Relaxed point defects in CuGaBe2Te4 (I-42m)

Each is one defect in a periodic cell, named by the atoms that it adds and removes. Nearby atoms may have rearranged, and its site needn't be the most stable one. Unless it was free, the lattice is the bulk crystal's, which may come from another functional.

One interstitial H atom (Be12Cu6Ga6HTe24, charge +1), loosely relaxed in r2SCAN+rVV10:
49
Lattice="2.9078 -8.7235 -5.8177 2.9078 8.7235 -5.8177 8.7235 -2.9078 5.8177" pbc="T T T"
Cu 5.814 -0.008 -11.607
H 5.91 0.131 -10.096
Be 5.838 -2.922 -8.711
Be 8.783 -0.019 -8.658
Be 5.797 2.963 -8.657
Te 4.311 -4.308 -7.363
Te 7.296 -1.483 -7.356
Te 4.333 1.491 -7.353
Ga 5.873 -5.764 -5.909
Cu 2.901 -2.9 -5.799
Cu 8.699 -2.926 -5.806
Ga 5.808 0.002 -5.799
Ga 11.629 0.005 -5.763
Cu 2.91 2.908 -5.804
Ga 5.833 5.831 -5.766
Te 4.324 -1.484 -4.25
Te 10.13 -1.505 -4.26
Te 7.312 1.482 -4.265
Te 4.335 4.327 -4.257
Te 4.415 -7.22 -4.179
Te 13.058 -4.379 -4.234
Te 7.285 -4.344 -4.24
Be 8.732 -5.818 -2.89
Be 5.808 -2.893 -2.892
Be 11.605 -2.888 -2.878
Be 2.908 0.007 -2.903
Be 8.721 -0.009 -2.907
Be 5.831 2.904 -2.925
Be 11.633 2.922 -2.885
Be 8.74 5.817 -2.883
Te 4.423 1.41 -1.557
Te 10.223 1.405 -1.552
Te 7.219 4.408 -1.552
Te 10.217 -10.19 -1.513
Te 7.264 -7.225 -1.503
Te 4.405 -4.368 -1.506
Te 10.205 -4.392 -1.531
Te 1.44 -1.413 -1.512
Te 7.242 -1.418 -1.536
Ga 8.683 2.868 -0.069
Cu 5.832 -5.801 0.03
Ga 8.723 -2.9 0.018
Cu 5.835 0.003 0.019
Te 10.216 -7.221 1.582
Te 7.25 -4.381 1.581
Te 4.422 -1.405 1.584
Te 10.216 -1.417 1.565
Te 7.249 1.431 1.571
Be 8.74 -0.004 2.911

One interstitial H atom (Be12Cu6Ga6HTe24, charge -1), loosely relaxed in r2SCAN+rVV10:
49
Lattice="2.9078 -8.7235 -5.8177 2.9078 8.7235 -5.8177 8.7235 -2.9078 5.8177" pbc="T T T"
Be 8.72 0.029 -8.626
Te 7.294 -1.48 -7.402
Te 4.381 1.442 -7.407
Te 4.316 -4.281 -7.127
Cu 14.5 -2.868 -5.81
Cu 8.682 -2.842 -5.799
Ga 5.892 -0.023 -5.838
Ga 11.638 -0.045 -5.82
Cu 8.715 2.931 -5.775
Ga 5.799 5.847 -5.78
Ga 5.85 -5.837 -5.747
Cu 2.841 -2.816 -5.681
Te 13.06 -4.326 -4.294
Te 4.337 4.253 -4.321
Te 4.335 -7.302 -4.231
Te 7.316 -4.31 -4.219
Te 10.135 -1.478 -4.223
Te 4.368 -1.444 -4.21
Te 7.294 1.497 -4.231
Be 2.262 5.189 -3.423
Be 2.916 -5.8 -2.904
Be 5.821 -2.9 -2.869
Be 11.626 -2.912 -2.902
Be 2.915 -0.009 -2.862
Be 8.719 0.012 -2.884
Be 5.797 2.907 -2.904
Be 11.603 2.904 -2.872
Be 8.727 -5.788 -2.849
Be 8.697 5.85 -2.848
Te 10.188 -10.19 -1.567
Te 7.146 4.448 -1.576
Te 7.25 -7.195 -1.492
Te 4.384 -4.374 -1.515
Te 10.209 -4.367 -1.502
Te 1.4 -1.411 -1.515
Te 7.231 -1.4 -1.503
Te 4.388 1.432 -1.525
Te 10.168 1.437 -1.514
Cu 11.674 -0.078 -0.106
Ga 8.707 -2.888 0.047
Cu 5.794 0.009 0.038
Ga 8.611 2.995 -0.049
Te 10.287 -1.455 1.539
Te 10.171 -7.24 1.594
Te 7.22 -4.372 1.598
Te 4.368 -1.391 1.59
H 10.129 1.445 1.617
Te 7.207 1.48 1.557
Be 9.298 0.596 2.451

One interstitial H atom (Be12Cu6Ga6HTe24, atomic moments summing to 0.6 μB), loosely relaxed in r2SCAN+rVV10:
49
Lattice="2.9078 -8.7235 -5.8177 2.9078 8.7235 -5.8177 8.7235 -2.9078 5.8177" pbc="T T T"
Cu 5.838 0.019 -11.453
H 5.868 -0.049 -9.824
Be 5.793 -2.914 -8.754
Te 4.333 -4.305 -7.368
Te 7.291 -1.477 -7.402
Te 4.336 1.491 -7.389
Cu 8.757 -2.856 -5.856
Ga 5.935 -5.688 -5.847
Cu 2.931 -2.892 -5.797
Ga 5.818 0.006 -5.831
Ga 5.81 5.819 -5.786
Te 4.471 -7.156 -4.273
Te 12.991 -4.432 -4.308
Te 10.161 -1.471 -4.273
Te 7.307 1.484 -4.28
Te 4.305 4.314 -4.282
Te 7.386 -4.251 -4.241
Te 4.346 -1.467 -4.245
Be 5.845 -8.695 -2.891
Be 2.935 -5.782 -2.893
Be 8.737 -5.806 -2.888
Be 5.842 -2.887 -2.897
Be 11.623 -2.911 -2.918
Be 2.907 0.011 -2.882
Be 8.729 -0.002 -2.923
Be 5.811 2.904 -2.942
Be 11.636 2.928 -2.867
Be 8.735 5.813 -2.866
Te 4.415 1.434 -1.553
Te 10.194 1.409 -1.558
Te 7.211 4.381 -1.57
Te 10.239 -10.224 -1.473
Te 7.256 -7.216 -1.516
Te 4.411 -4.37 -1.526
Te 10.225 -4.386 -1.528
Te 1.413 -1.383 -1.479
Te 7.25 -1.406 -1.529
Ga 8.751 -8.691 0.038
Cu 5.831 -5.796 0.024
Ga 8.726 -2.905 0.018
Cu 5.776 -0.034 0.004
Cu 11.615 -0.02 -0.019
Ga 8.599 2.796 -0.028
Te 10.23 -7.2 1.587
Te 7.247 -4.382 1.586
Te 4.392 -1.434 1.591
Te 10.213 -1.422 1.569
Te 7.176 1.346 1.605
Be 8.731 -0.018 2.94
